Relaxed surfaces of MnFe2O4 (Fd-3m)

Miller indices refer to the conventional cell with roughly a = 8.6 Å. A slab's termination, or an adsorbate's site, needn't be the most stable one. Unless it was free, the lattice is the bulk crystal's, which may come from another functional.

A (100) slab with O2H added as an adsorbate (16 Fe, 1 H, 8 Mn and 34 O atoms, net moment 37 μB), relaxed in r2SCAN+U with the first 15 atoms held:
59
Lattice="8.5326 0 0 0 8.5326 0 0 0 22.8126" pbc="T T F"
Mn 8.109 0.43 6.616
O 2.09 0.194 6.859
O 4.081 1.944 6.911
O 6.573 4.444 6.907
O 8.325 6.432 6.868
O 0.112 2.283 6.984
O 6.251 8.415 6.985
Fe 4.1 0.017 7.078
Fe 2.177 2.189 7.078
O 1.929 4.158 7.089
Fe 8.506 4.407 7.068
Fe 6.34 6.341 7.092
O 4.368 6.597 7.111
Mn 5.318 3.207 7.838
Mn 1.215 7.306 7.998
O 8.411 0.114 9.015
O 0.084 4.198 9.034
O 4.322 8.456 9.045
Fe 6.353 0.042 9.084
O 2.001 2.247 9.056
Fe 8.473 2.17 9.086
Fe 2.159 4.268 9.057
Fe 4.266 6.386 9.078
O 6.284 6.528 9.056
O 6.456 2.051 9.16
O 4.192 4.339 9.165
O 2.265 6.269 9.258
Mn 3.193 1.106 10.183
Mn 7.454 5.359 10.151
O 6.497 0.071 11.12
O 8.41 2.011 11.099
Fe 8.518 0.001 11.225
Fe 4.292 4.267 11.165
O 2.24 4.356 11.17
O 4.2 6.306 11.179
O 2.035 8.413 11.241
Fe 6.37 2.085 11.272
O 4.366 2.235 11.349
O 6.338 4.149 11.262
Fe 2.189 6.365 11.253
O 0.126 6.497 11.259
Mn 0.992 3.183 12.282
Mn 5.342 7.518 12.437
Fe 2.167 0.097 13.188
O 4.361 4.122 13.182
Fe 6.525 4.279 13.218
Fe 8.443 6.423 13.216
O 0.211 8.367 13.205
O 4.1 0.308 13.339
O 2.292 2.05 13.347
Fe 4.245 2.185 13.328
O 6.14 2.336 13.252
O 8.469 4.451 13.422
O 6.522 6.215 13.391
O 2.061 6.506 13.354
Mn 2.856 4.937 14.146
H 2.332 2.663 14.962
O 4.187 2.459 15.151
O 2.982 3.234 15.46

A (100) slab with O2H added as an adsorbate (16 Fe, 1 H, 8 Mn and 34 O atoms, net moment 37 μB), relaxed in r2SCAN+U with the first 15 atoms held:
59
Lattice="8.5326 0 0 0 8.5326 0 0 0 22.8126" pbc="T T F"
Mn 8.109 0.43 6.616
O 2.09 0.194 6.859
O 4.081 1.944 6.911
O 6.573 4.444 6.907
O 8.325 6.432 6.868
O 0.112 2.283 6.984
O 6.251 8.415 6.985
Fe 4.1 0.017 7.078
Fe 2.177 2.189 7.078
O 1.929 4.158 7.089
Fe 8.506 4.407 7.068
Fe 6.34 6.341 7.092
O 4.368 6.597 7.111
Mn 5.318 3.207 7.838
Mn 1.215 7.306 7.998
Fe 6.362 0.052 9.045
O 8.416 0.123 8.989
O 2.01 2.248 9.05
O 0.084 4.207 9.031
O 6.473 2.064 9.134
Fe 8.496 2.176 9.102
Fe 2.153 4.267 9.061
Fe 4.263 6.378 9.082
O 6.269 6.525 9.064
O 4.321 8.441 9.05
O 4.191 4.35 9.177
O 2.271 6.273 9.268
Mn 3.172 1.084 10.187
Mn 7.432 5.335 10.153
O 6.521 0.101 11.046
O 8.438 2.046 11.118
Fe 8.517 0.022 11.226
Fe 6.377 2.109 11.218
Fe 4.24 4.187 11.183
O 2.216 4.342 11.163
O 1.985 8.402 11.217
O 4.362 2.215 11.305
O 6.295 4.143 11.254
O 4.153 6.26 11.331
Fe 2.115 6.356 11.254
O 0.068 6.49 11.276
Mn 5.445 7.598 12.334
Mn 1.061 3.202 12.422
Fe 2.103 0.109 13.188
O 6.167 2.222 13.205
Fe 6.482 4.211 13.209
Fe 8.377 6.4 13.237
O 0.12 8.351 13.203
O 4.07 0.16 13.291
O 2.367 1.996 13.338
O 4.415 4.041 13.272
O 2.023 6.568 13.337
Fe 4.271 2.05 13.363
O 8.374 4.457 13.39
O 6.38 6.187 13.439
Mn 3.741 5.786 13.728
O 4.455 2.128 15.183
H 6.181 1.414 15.264
O 5.335 1.154 15.673

A (100) slab with O2H added as an adsorbate (16 Fe, 1 H, 8 Mn and 34 O atoms, net moment 39 μB), relaxed in r2SCAN+U with the first 15 atoms held:
59
Lattice="8.5326 0 0 0 8.5326 0 0 0 22.8126" pbc="T T F"
Mn 8.109 0.43 6.616
O 2.09 0.194 6.859
O 4.081 1.944 6.911
O 6.573 4.444 6.907
O 8.325 6.432 6.868
O 0.112 2.283 6.984
O 6.251 8.415 6.985
Fe 4.1 0.017 7.078
Fe 2.177 2.189 7.078
O 1.929 4.158 7.089
Fe 8.506 4.407 7.068
Fe 6.34 6.341 7.092
O 4.368 6.597 7.111
Mn 5.318 3.207 7.838
Mn 1.215 7.306 7.998
O 8.413 0.111 9.027
O 0.085 4.201 9.034
O 4.318 8.456 9.044
Fe 6.338 0.046 9.087
O 2 2.243 9.055
Fe 8.467 2.182 9.082
Fe 2.164 4.254 9.063
Fe 4.267 6.368 9.075
O 6.285 6.531 9.056
O 6.457 2.05 9.157
O 4.187 4.332 9.175
O 2.258 6.254 9.246
Mn 7.454 5.359 10.15
Mn 3.211 1.125 10.19
O 6.501 0.076 11.127
O 8.419 2.016 11.086
O 4.185 6.308 11.15
Fe 0 0.015 11.164
Fe 4.279 4.242 11.205
O 2.232 4.353 11.204
Fe 2.185 6.369 11.222
O 0.126 6.514 11.246
O 2.043 8.411 11.218
Fe 6.366 2.098 11.287
O 6.338 4.158 11.263
O 4.362 2.243 11.355
Mn 0.981 3.157 12.321
Mn 5.321 7.478 12.393
Fe 2.154 0.058 13.198
O 4.433 4.264 13.21
Fe 6.499 4.297 13.218
Fe 8.445 6.424 13.2
O 0.278 8.383 13.191
O 6.266 2.344 13.267
O 4 0.124 13.377
O 2.178 1.899 13.369
O 8.479 4.494 13.41
O 6.565 6.264 13.383
O 2.036 6.599 13.353
Fe 4.321 2.11 13.484
Mn 2.978 5.092 14.179
H 2.156 2.769 14.874
O 3.986 2.641 15.352
O 2.732 3.394 15.391

A (100) slab with O2H added as an adsorbate (16 Fe, 1 H, 8 Mn and 34 O atoms, net moment 39 μB), relaxed in r2SCAN+U with the first 15 atoms held:
59
Lattice="8.5326 0 0 0 8.5326 0 0 0 22.8126" pbc="T T F"
Mn 8.109 0.43 6.616
O 2.09 0.194 6.859
O 4.081 1.944 6.911
O 6.573 4.444 6.907
O 8.325 6.432 6.868
O 0.112 2.283 6.984
O 6.251 8.415 6.985
Fe 4.1 0.017 7.078
Fe 2.177 2.189 7.078
O 1.929 4.158 7.089
Fe 8.506 4.407 7.068
Fe 6.34 6.341 7.092
O 4.368 6.597 7.111
Mn 5.318 3.207 7.838
Mn 1.215 7.306 7.998
O 8.407 0.109 9.019
O 0.089 4.192 9.033
O 4.317 8.459 9.045
Fe 6.344 0.042 9.086
O 2.007 2.239 9.057
Fe 8.484 2.165 9.083
Fe 2.16 4.256 9.062
Fe 4.258 6.376 9.074
O 6.281 6.534 9.057
O 6.461 2.054 9.158
O 4.186 4.334 9.168
O 2.251 6.256 9.256
Mn 7.462 5.363 10.13
Mn 3.208 1.117 10.205
O 6.488 0.089 11.128
O 8.425 2.01 11.09
O 4.18 6.311 11.146
Fe 8.514 0.006 11.217
Fe 6.378 2.119 11.245
Fe 4.281 4.242 11.181
O 6.33 4.167 11.214
O 2.239 4.342 11.198
Fe 2.187 6.358 11.243
O 0.123 6.495 11.25
O 2.034 8.413 11.258
O 4.374 2.244 11.366
Mn 0.99 3.154 12.327
Mn 5.321 7.476 12.387
Fe 2.147 0.089 13.21
O 6.3 2.455 13.249
O 4.537 4.326 13.19
Fe 6.459 4.31 13.202
Fe 8.479 6.414 13.201
O 0.179 8.339 13.206
O 4.081 0.119 13.414
O 2.238 2.013 13.405
O 8.32 4.42 13.371
O 6.545 6.176 13.359
O 1.997 6.464 13.36
Fe 4.308 2.052 13.48
Mn 3.081 5.112 14.228
H 2.263 2.816 14.825
O 4.084 2.703 15.328
O 2.812 3.426 15.412

A (100) slab with O2H added as an adsorbate (16 Fe, 1 H, 8 Mn and 34 O atoms, net moment 39 μB), relaxed in r2SCAN+U with the first 15 atoms held:
59
Lattice="8.5326 0 0 0 8.5326 0 0 0 22.8126" pbc="T T F"
Mn 8.109 0.43 6.616
O 2.09 0.194 6.859
O 4.081 1.944 6.911
O 6.573 4.444 6.907
O 8.325 6.432 6.868
O 0.112 2.283 6.984
O 6.251 8.415 6.985
Fe 4.1 0.017 7.078
Fe 2.177 2.189 7.078
O 1.929 4.158 7.089
Fe 8.506 4.407 7.068
Fe 6.34 6.341 7.092
O 4.368 6.597 7.111
Mn 5.318 3.207 7.838
Mn 1.215 7.306 7.998
Fe 6.363 0.044 9.046
O 8.415 0.131 8.988
O 0.081 4.198 9.03
O 6.469 2.074 9.145
O 2.019 2.236 9.052
Fe 8.513 2.174 9.096
Fe 2.158 4.26 9.061
Fe 4.253 6.376 9.089
O 6.272 6.531 9.062
O 4.324 8.458 9.055
O 4.195 4.328 9.188
O 2.259 6.254 9.253
Mn 7.424 5.329 10.146
Mn 3.204 1.118 10.219
O 6.524 0.136 11.055
O 8.438 2.056 11.111
Fe 0.011 0.031 11.223
Fe 6.39 2.131 11.175
Fe 4.227 4.226 11.204
O 2.221 4.307 11.158
O 4.165 6.268 11.216
O 0.066 6.514 11.223
O 2.028 8.401 11.239
O 6.277 4.148 11.277
Fe 2.11 6.331 11.254
O 4.388 2.218 11.412
Mn 5.404 7.607 12.264
Mn 1.042 3.191 12.446
Fe 2.118 0.04 13.217
Fe 6.468 4.378 13.215
Fe 8.43 6.406 13.202
O 0.137 8.369 13.191
O 6.262 2.276 13.26
O 1.905 6.403 13.264
O 2.292 1.947 13.384
O 4.409 4.256 13.367
O 8.344 4.443 13.388
O 6.442 6.293 13.382
Fe 4.156 2.283 13.521
O 3.949 8.112 13.558
Mn 3.773 6.076 13.871
H 6.645 1.747 13.985
O 4.57 1.925 15.398
O 5.738 1.479 15.743

A (100) slab with O2H added as an adsorbate (16 Fe, 1 H, 8 Mn and 34 O atoms, net moment 41 μB), relaxed in r2SCAN+U with the first 15 atoms held:
59
Lattice="8.5326 0 0 0 8.5326 0 0 0 22.8126" pbc="T T F"
Mn 8.109 0.43 6.616
O 2.09 0.194 6.859
O 4.081 1.944 6.911
O 6.573 4.444 6.907
O 8.325 6.432 6.868
O 0.112 2.283 6.984
O 6.251 8.415 6.985
Fe 4.1 0.017 7.078
Fe 2.177 2.189 7.078
O 1.929 4.158 7.089
Fe 8.506 4.407 7.068
Fe 6.34 6.341 7.092
O 4.368 6.597 7.111
Mn 5.318 3.207 7.838
Mn 1.215 7.306 7.998
O 8.396 0.107 9.015
O 0.087 4.197 9.03
O 4.318 8.455 9.042
Fe 6.34 0.041 9.075
O 6.457 2.035 9.146
O 2.001 2.246 9.051
Fe 8.474 2.17 9.085
Fe 2.164 4.263 9.064
Fe 4.269 6.38 9.068
O 6.281 6.533 9.055
O 4.192 4.357 9.173
O 2.277 6.267 9.254
Mn 7.45 5.355 10.136
Mn 3.199 1.117 10.185
O 8.411 2.009 11.083
O 6.456 0.049 11.153
Fe 8.504 0.006 11.2
O 6.331 4.137 11.216
Fe 4.275 4.237 11.2
O 2.233 4.356 11.19
O 4.213 6.349 11.205
Fe 2.188 6.368 11.244
O 0.147 6.495 11.202
O 2.011 8.419 11.205
Fe 6.357 2.093 11.263
O 4.355 2.261 11.307
Mn 0.965 3.168 12.337
Mn 5.316 7.475 12.382
Fe 2.127 0.087 13.149
O 6.507 6.289 13.117
Fe 8.477 6.413 13.148
O 4.129 0.105 13.168
O 6.273 2.328 13.22
O 4.436 4.266 13.195
Fe 6.482 4.266 13.167
O 0.174 8.348 13.169
O 2.043 6.513 13.323
O 2.223 1.988 13.373
Fe 4.317 2.113 13.435
O 8.421 4.489 13.43
Mn 2.929 5.012 14.178
H 2.246 2.719 14.819
O 4.062 2.599 15.325
O 2.791 3.325 15.418

A (100) slab with O2H added as an adsorbate (16 Fe, 1 H, 8 Mn and 34 O atoms, net moment 39 μB), relaxed in r2SCAN+U with the first 15 atoms held:
59
Lattice="8.5326 0 0 0 8.5326 0 0 0 22.8126" pbc="T T F"
Mn 8.109 0.43 6.616
O 2.09 0.194 6.859
O 4.081 1.944 6.911
O 6.573 4.444 6.907
O 8.325 6.432 6.868
O 0.112 2.283 6.984
O 6.251 8.415 6.985
Fe 4.1 0.017 7.078
Fe 2.177 2.189 7.078
O 1.929 4.158 7.089
Fe 8.506 4.407 7.068
Fe 6.34 6.341 7.092
O 4.368 6.597 7.111
Mn 5.318 3.207 7.838
Mn 1.215 7.306 7.998
O 8.41 0.107 9.027
O 0.09 4.194 9.034
O 4.314 8.462 9.044
Fe 6.333 0.053 9.079
O 2.005 2.241 9.056
Fe 8.477 2.175 9.089
Fe 2.173 4.256 9.059
Fe 4.27 6.374 9.079
O 6.285 6.535 9.055
O 6.463 2.056 9.157
O 4.196 4.339 9.177
O 2.262 6.258 9.244
Mn 7.452 5.354 10.133
Mn 3.208 1.123 10.207
O 6.487 0.08 11.113
O 8.423 1.999 11.098
Fe 4.283 4.255 11.212
O 2.244 4.355 11.186
O 4.186 6.327 11.155
Fe 2.189 6.37 11.219
O 0.135 6.488 11.217
O 2.021 8.417 11.247
Fe 8.504 8.517 11.167
Fe 6.369 2.102 11.283
O 6.343 4.164 11.258
O 4.364 2.254 11.368
Mn 0.997 3.175 12.297
Mn 5.346 7.492 12.408
Fe 2.152 0.099 13.196
O 4.472 4.35 13.213
Fe 6.472 4.292 13.212
Fe 8.504 6.4 13.205
O 0.156 8.251 13.194
O 6.282 2.36 13.26
O 4.057 0.105 13.401
O 2.19 1.993 13.389
O 8.472 4.539 13.39
O 6.677 6.287 13.357
O 1.933 6.484 13.352
Fe 4.322 2.062 13.487
Mn 2.944 5.027 14.198
H 2.222 2.74 14.824
O 4.043 2.661 15.337
O 2.755 3.356 15.421

A (100) slab (16 Fe, 8 Mn and 32 O atoms, net moment 40 μB), relaxed in r2SCAN+U with the first 15 atoms held:
56
Lattice="8.5326 0 0 0 8.5326 0 0 0 22.8126" pbc="T T F"
Mn 8.109 0.43 6.616
O 2.09 0.194 6.859
O 4.081 1.944 6.911
O 6.573 4.444 6.907
O 8.325 6.432 6.868
O 0.112 2.283 6.984
O 6.251 8.415 6.985
Fe 4.1 0.017 7.078
Fe 2.177 2.189 7.078
O 1.929 4.158 7.089
Fe 8.506 4.407 7.068
Fe 6.34 6.341 7.092
O 4.368 6.597 7.111
Mn 5.318 3.207 7.838
Mn 1.215 7.306 7.998
O 8.406 0.11 8.99
O 0.091 4.202 9.039
O 4.318 8.447 9.038
Fe 6.348 0.035 9.09
O 6.458 2.052 9.137
Fe 8.469 2.164 9.052
O 1.998 2.261 9.053
Fe 2.155 4.269 9.069
Fe 4.263 6.376 9.078
O 6.281 6.523 9.055
O 4.178 4.337 9.191
O 2.255 6.258 9.273
Mn 3.195 1.113 10.151
Mn 7.462 5.369 10.154
O 8.406 1.997 11.04
O 6.481 0.074 11.116
Fe 8.507 -0.001 11.223
Fe 6.398 2.107 11.242
Fe 4.307 4.295 11.211
O 4.201 6.312 11.177
O 0.127 6.524 11.244
O 4.38 2.252 11.265
O 6.338 4.178 11.276
O 2.256 4.369 11.318
Fe 2.19 6.424 11.267
O 2.037 8.467 11.258
Mn 0.907 3.046 12.322
Mn 5.34 7.476 12.469
Fe 2.151 0.162 13.226
Fe 4.323 2.08 13.23
O 6.289 2.332 13.218
Fe 6.54 4.289 13.238
Fe 8.47 6.454 13.215
O 0.198 8.423 13.195
O 4.412 4.143 13.325
O 2.011 6.539 13.323
O 4.077 0.175 13.398
O 0.024 4.467 13.441
O 6.573 6.22 13.405
O 2.326 2.163 13.451
Mn 2.569 4.691 13.696

A (100) slab with OH added as an adsorbate (16 Fe, 1 H, 8 Mn and 33 O atoms, net moment 39 μB), relaxed in r2SCAN+U with the first 15 atoms held:
58
Lattice="8.5326 0 0 0 8.5326 0 0 0 22.8126" pbc="T T F"
Mn 8.109 0.43 6.616
O 2.09 0.194 6.859
O 4.081 1.944 6.911
O 6.573 4.444 6.907
O 8.325 6.432 6.868
O 0.112 2.283 6.984
O 6.251 8.415 6.985
Fe 4.1 0.017 7.078
Fe 2.177 2.189 7.078
O 1.929 4.158 7.089
Fe 8.506 4.407 7.068
Fe 6.34 6.341 7.092
O 4.368 6.597 7.111
Mn 5.318 3.207 7.838
Mn 1.215 7.306 7.998
O 8.429 0.12 9.039
O 1.989 2.245 9.044
O 0.059 4.211 9.036
O 4.335 8.443 9.042
Fe 6.36 0.055 9.078
Fe 8.485 2.191 9.104
Fe 2.138 4.273 9.063
Fe 4.264 6.363 9.069
O 6.289 6.527 9.068
O 6.482 2.071 9.165
O 4.177 4.329 9.151
O 2.264 6.274 9.26
Mn 3.148 1.064 10.131
Mn 7.409 5.322 10.208
O 6.543 0.119 11.098
O 8.453 2.039 11.149
O 2.18 4.327 11.127
Fe 0.015 0.008 11.199
O 4.378 2.164 11.217
Fe 4.258 4.219 11.155
O 4.184 6.27 11.164
O 2.036 8.384 11.249
Fe 6.429 2.154 11.286
Fe 2.174 6.317 11.266
O 0.126 6.481 11.27
O 6.274 4.147 11.354
Mn 5.336 7.565 12.256
Mn 1.036 3.223 12.445
O 4.096 4.011 13.117
Fe 4.196 2.075 13.18
O 6.453 6.279 13.248
Fe 8.355 6.375 13.205
O 0.24 8.288 13.233
Fe 2.139 8.522 13.224
O 6.099 2.309 13.299
O 4.062 0.146 13.38
O 2.271 1.885 13.361
O 2.228 6.551 13.375
Fe 6.399 4.282 13.451
O 8.345 4.467 13.468
Mn 3.821 5.653 14.188
O 5.421 4.871 15.21
H 5.267 4.162 15.842

A (100) slab with OH added as an adsorbate (16 Fe, 1 H, 8 Mn and 33 O atoms, net moment 37 μB), relaxed in r2SCAN+U with the first 15 atoms held:
58
Lattice="8.5326 0 0 0 8.5326 0 0 0 22.8126" pbc="T T F"
Mn 8.109 0.43 6.616
O 2.09 0.194 6.859
O 4.081 1.944 6.911
O 6.573 4.444 6.907
O 8.325 6.432 6.868
O 0.112 2.283 6.984
O 6.251 8.415 6.985
Fe 4.1 0.017 7.078
Fe 2.177 2.189 7.078
O 1.929 4.158 7.089
Fe 8.506 4.407 7.068
Fe 6.34 6.341 7.092
O 4.368 6.597 7.111
Mn 5.318 3.207 7.838
Mn 1.215 7.306 7.998
Fe 6.363 0.067 9.047
O 8.421 0.125 8.997
O 2.001 2.247 9.043
O 0.07 4.207 9.036
O 4.327 8.443 9.047
O 6.484 2.086 9.149
Fe 8.494 2.179 9.093
Fe 2.141 4.269 9.065
Fe 4.25 6.367 9.078
O 6.273 6.529 9.07
O 4.183 4.333 9.174
O 2.251 6.262 9.272
Mn 3.147 1.068 10.15
Mn 7.404 5.312 10.182
O 6.548 0.151 11.048
O 8.466 2.04 11.122
Fe 0.003 0.009 11.217
Fe 4.232 4.208 11.18
O 2.206 4.307 11.172
O 4.151 6.271 11.21
O 4.371 2.165 11.265
Fe 6.449 2.167 11.263
Fe 2.114 6.312 11.288
O 0.064 6.488 11.254
O 2.009 8.39 11.251
O 6.26 4.161 11.362
Mn 5.39 7.599 12.168
Mn 1.028 3.181 12.466
Fe 2.084 0.017 13.218
Fe 4.228 1.968 13.218
O 6.193 2.338 13.239
O 4.396 4.126 13.209
Fe 8.277 6.359 13.198
O 0.12 8.279 13.208
Fe 6.334 4.227 13.336
O 8.208 4.44 13.307
O 6.282 6.184 13.334
O 2.092 6.486 13.324
O 2.305 1.939 13.39
O 4.092 8.517 13.415
Mn 3.96 5.971 13.828
O 6.206 4.278 15.14
H 6.488 3.409 15.45

A (100) slab with OH added as an adsorbate (16 Fe, 1 H, 8 Mn and 33 O atoms, net moment 39 μB), relaxed in r2SCAN+U with the first 15 atoms held:
58
Lattice="8.5326 0 0 0 8.5326 0 0 0 22.8126" pbc="T T F"
Mn 8.109 0.43 6.616
O 2.09 0.194 6.859
O 4.081 1.944 6.911
O 6.573 4.444 6.907
O 8.325 6.432 6.868
O 0.112 2.283 6.984
O 6.251 8.415 6.985
Fe 4.1 0.017 7.078
Fe 2.177 2.189 7.078
O 1.929 4.158 7.089
Fe 8.506 4.407 7.068
Fe 6.34 6.341 7.092
O 4.368 6.597 7.111
Mn 5.318 3.207 7.838
Mn 1.215 7.306 7.998
O 8.433 0.124 9.039
O 1.989 2.251 9.045
O 0.06 4.209 9.037
O 4.339 8.445 9.041
Fe 6.369 0.048 9.073
Fe 8.492 2.187 9.11
Fe 2.136 4.284 9.061
O 4.179 4.334 9.143
Fe 4.261 6.37 9.069
O 6.293 6.526 9.065
O 6.485 2.071 9.165
O 2.262 6.28 9.269
Mn 3.143 1.061 10.124
Mn 7.415 5.325 10.206
O 6.545 0.117 11.091
Fe 4.267 4.221 11.135
O 2.193 4.333 11.126
Fe 0.014 0.008 11.226
O 8.451 2.041 11.163
O 4.371 2.173 11.191
O 4.198 6.274 11.152
Fe 6.417 2.145 11.262
Fe 2.188 6.32 11.297
O 0.127 6.479 11.277
O 2.038 8.392 11.264
O 6.282 4.139 11.352
Mn 5.324 7.586 12.25
Mn 1.048 3.245 12.44
O 4.114 3.978 13.103
Fe 4.181 2.096 13.182
Fe 8.309 6.382 13.203
O 0.213 8.27 13.245
Fe 2.15 8.531 13.223
O 6.036 2.294 13.291
O 6.399 6.271 13.252
O 4.14 0.254 13.362
O 2.332 1.959 13.366
Fe 6.398 4.275 13.439
O 2.335 6.539 13.371
O 8.334 4.468 13.467
Mn 3.872 5.63 14.206
O 5.439 4.812 15.221
H 5.264 4.058 15.793

A (100) slab with OH added as an adsorbate (16 Fe, 1 H, 8 Mn and 33 O atoms, net moment 39 μB), relaxed in r2SCAN+U with the first 15 atoms held:
58
Lattice="8.5326 0 0 0 8.5326 0 0 0 22.8126" pbc="T T F"
Mn 8.109 0.43 6.616
O 2.09 0.194 6.859
O 4.081 1.944 6.911
O 6.573 4.444 6.907
O 8.325 6.432 6.868
O 0.112 2.283 6.984
O 6.251 8.415 6.985
Fe 4.1 0.017 7.078
Fe 2.177 2.189 7.078
O 1.929 4.158 7.089
Fe 8.506 4.407 7.068
Fe 6.34 6.341 7.092
O 4.368 6.597 7.111
Mn 5.318 3.207 7.838
Mn 1.215 7.306 7.998
O 8.417 0.127 9.001
O 2.003 2.244 9.043
O 0.07 4.207 9.034
O 4.334 8.44 9.044
Fe 6.364 0.055 9.058
Fe 8.499 2.182 9.097
Fe 2.154 4.27 9.061
Fe 4.265 6.364 9.081
O 6.282 6.526 9.073
O 6.479 2.082 9.161
O 4.194 4.337 9.176
O 2.269 6.272 9.258
Mn 3.157 1.065 10.144
Mn 7.41 5.308 10.193
O 6.529 0.139 11.072
O 8.454 2.042 11.125
O 2.201 4.324 11.129
Fe 8.529 0.013 11.224
Fe 6.434 2.157 11.242
Fe 4.238 4.215 11.203
O 4.161 6.277 11.233
O 0.082 6.497 11.244
O 2.01 8.397 11.243
O 4.375 2.166 11.261
Fe 2.125 6.327 11.255
O 6.27 4.152 11.374
Mn 5.404 7.574 12.253
Mn 1.072 3.19 12.435
Fe 2.093 0.027 13.211
Fe 4.198 2.014 13.214
O 4.2 4.07 13.196
Fe 8.389 6.351 13.205
O 0.126 8.293 13.205
O 6.186 2.353 13.274
O 8.385 4.46 13.31
O 2.066 6.516 13.328
O 4.089 0.033 13.414
O 2.279 1.925 13.387
Fe 6.418 4.219 13.402
O 6.354 6.142 13.365
Mn 3.852 5.851 13.855
O 6.093 4.279 15.233
H 6.11 3.377 15.577

A (100) slab with OH added as an adsorbate (16 Fe, 1 H, 8 Mn and 33 O atoms, net moment 39 μB), relaxed in r2SCAN+U with the first 15 atoms held:
58
Lattice="8.5326 0 0 0 8.5326 0 0 0 22.8126" pbc="T T F"
Mn 8.109 0.43 6.616
O 2.09 0.194 6.859
O 4.081 1.944 6.911
O 6.573 4.444 6.907
O 8.325 6.432 6.868
O 0.112 2.283 6.984
O 6.251 8.415 6.985
Fe 4.1 0.017 7.078
Fe 2.177 2.189 7.078
O 1.929 4.158 7.089
Fe 8.506 4.407 7.068
Fe 6.34 6.341 7.092
O 4.368 6.597 7.111
Mn 5.318 3.207 7.838
Mn 1.215 7.306 7.998
O 8.433 0.121 9.039
O 1.986 2.244 9.042
O 0.057 4.212 9.036
O 4.337 8.44 9.042
Fe 6.358 0.058 9.077
Fe 8.479 2.197 9.099
Fe 2.139 4.268 9.065
Fe 4.264 6.355 9.067
O 6.288 6.527 9.068
O 6.481 2.07 9.163
O 4.174 4.323 9.158
O 2.261 6.267 9.255
Mn 3.152 1.068 10.123
Mn 7.406 5.32 10.209
O 6.555 0.121 11.097
O 8.458 2.039 11.143
O 2.171 4.322 11.135
Fe 0.033 0.015 11.175
O 4.375 2.155 11.232
Fe 4.251 4.217 11.173
O 4.176 6.266 11.159
O 2.046 8.379 11.229
Fe 6.437 2.156 11.304
Fe 2.165 6.313 11.257
O 0.12 6.492 11.263
O 6.268 4.149 11.356
Mn 5.326 7.569 12.22
Mn 1.027 3.204 12.458
O 4.091 4.037 13.136
Fe 4.198 2.064 13.176
O 6.44 6.301 13.235
Fe 8.334 6.376 13.195
O 0.303 8.294 13.231
Fe 2.157 8.504 13.224
O 6.131 2.304 13.297
O 4.015 0.066 13.393
O 2.218 1.811 13.363
O 2.228 6.585 13.36
Fe 6.391 4.272 13.453
O 8.349 4.478 13.455
Mn 3.888 5.724 14.151
O 5.451 4.91 15.209
H 5.23 4.196 15.815

A (100) slab with OH added as an adsorbate (16 Fe, 1 H, 8 Mn and 33 O atoms, net moment 37 μB), relaxed in r2SCAN+U with the first 15 atoms held:
58
Lattice="8.5326 0 0 0 8.5326 0 0 0 22.8126" pbc="T T F"
Mn 8.109 0.43 6.616
O 2.09 0.194 6.859
O 4.081 1.944 6.911
O 6.573 4.444 6.907
O 8.325 6.432 6.868
O 0.112 2.283 6.984
O 6.251 8.415 6.985
Fe 4.1 0.017 7.078
Fe 2.177 2.189 7.078
O 1.929 4.158 7.089
Fe 8.506 4.407 7.068
Fe 6.34 6.341 7.092
O 4.368 6.597 7.111
Mn 5.318 3.207 7.838
Mn 1.215 7.306 7.998
Fe 6.363 0.067 9.046
O 8.423 0.126 8.995
O 2.003 2.247 9.043
O 0.072 4.207 9.036
O 4.328 8.444 9.046
O 6.485 2.085 9.146
Fe 8.496 2.18 9.093
Fe 2.144 4.268 9.066
Fe 4.251 6.369 9.078
O 6.273 6.53 9.07
O 4.185 4.334 9.174
O 2.253 6.261 9.272
Mn 3.149 1.068 10.151
Mn 7.404 5.311 10.18
O 6.548 0.15 11.045
O 8.467 2.039 11.12
Fe 0.004 0.009 11.213
Fe 4.239 4.208 11.182
O 2.21 4.306 11.173
O 4.154 6.269 11.215
O 2.01 8.389 11.249
O 4.371 2.166 11.267
Fe 6.449 2.17 11.256
Fe 2.113 6.31 11.288
O 0.063 6.489 11.252
O 6.261 4.158 11.354
Mn 5.398 7.597 12.171
Mn 1.031 3.179 12.464
Fe 2.085 0.015 13.215
Fe 4.232 1.967 13.221
O 6.201 2.33 13.234
O 4.407 4.122 13.218
Fe 8.271 6.363 13.196
O 0.119 8.28 13.206
Fe 6.345 4.211 13.341
O 8.212 4.441 13.294
O 6.28 6.178 13.346
O 2.091 6.487 13.322
O 2.307 1.938 13.389
O 4.095 8.515 13.413
Mn 3.958 5.973 13.814
O 6.238 4.23 15.143
H 6.589 3.381 15.443

A (100) slab with O added as an adsorbate (16 Fe, 8 Mn and 33 O atoms, net moment 38 μB), relaxed in r2SCAN+U with the first 15 atoms held:
57
Lattice="8.5326 0 0 0 8.5326 0 0 0 22.8126" pbc="T T F"
Mn 8.109 0.43 6.616
O 2.09 0.194 6.859
O 4.081 1.944 6.911
O 6.573 4.444 6.907
O 8.325 6.432 6.868
O 0.112 2.283 6.984
O 6.251 8.415 6.985
Fe 4.1 0.017 7.078
Fe 2.177 2.189 7.078
O 1.929 4.158 7.089
Fe 8.506 4.407 7.068
Fe 6.34 6.341 7.092
O 4.368 6.597 7.111
Mn 5.318 3.207 7.838
Mn 1.215 7.306 7.998
O 8.428 0.123 9.031
O 1.989 2.246 9.042
O 0.06 4.216 9.038
O 4.336 8.438 9.042
Fe 6.355 0.061 9.081
Fe 8.476 2.197 9.098
Fe 2.14 4.266 9.061
Fe 4.275 6.357 9.073
O 6.289 6.525 9.069
O 6.477 2.072 9.161
O 4.18 4.323 9.17
O 2.274 6.267 9.243
Mn 3.16 1.073 10.124
Mn 7.403 5.32 10.218
O 6.542 0.117 11.098
O 8.453 2.045 11.13
O 2.182 4.325 11.133
Fe 0.02 0.017 11.17
O 4.371 2.158 11.244
Fe 4.237 4.209 11.177
Fe 2.166 6.331 11.228
O 4.175 6.264 11.185
O 0.135 6.495 11.242
O 2.044 8.386 11.217
Fe 6.43 2.159 11.306
O 6.25 4.167 11.375
Mn 5.36 7.538 12.277
Mn 1.035 3.188 12.449
O 4.013 4.011 13.13
Fe 4.224 2.034 13.205
Fe 8.426 6.373 13.196
O 0.291 8.344 13.202
Fe 2.139 8.531 13.211
O 6.138 2.307 13.273
O 6.554 6.331 13.261
O 4.003 0.048 13.387
O 2.224 1.816 13.363
O 2.116 6.588 13.359
Fe 6.436 4.295 13.459
O 8.384 4.46 13.457
Mn 3.683 5.67 14.164
O 5.21 4.653 14.926
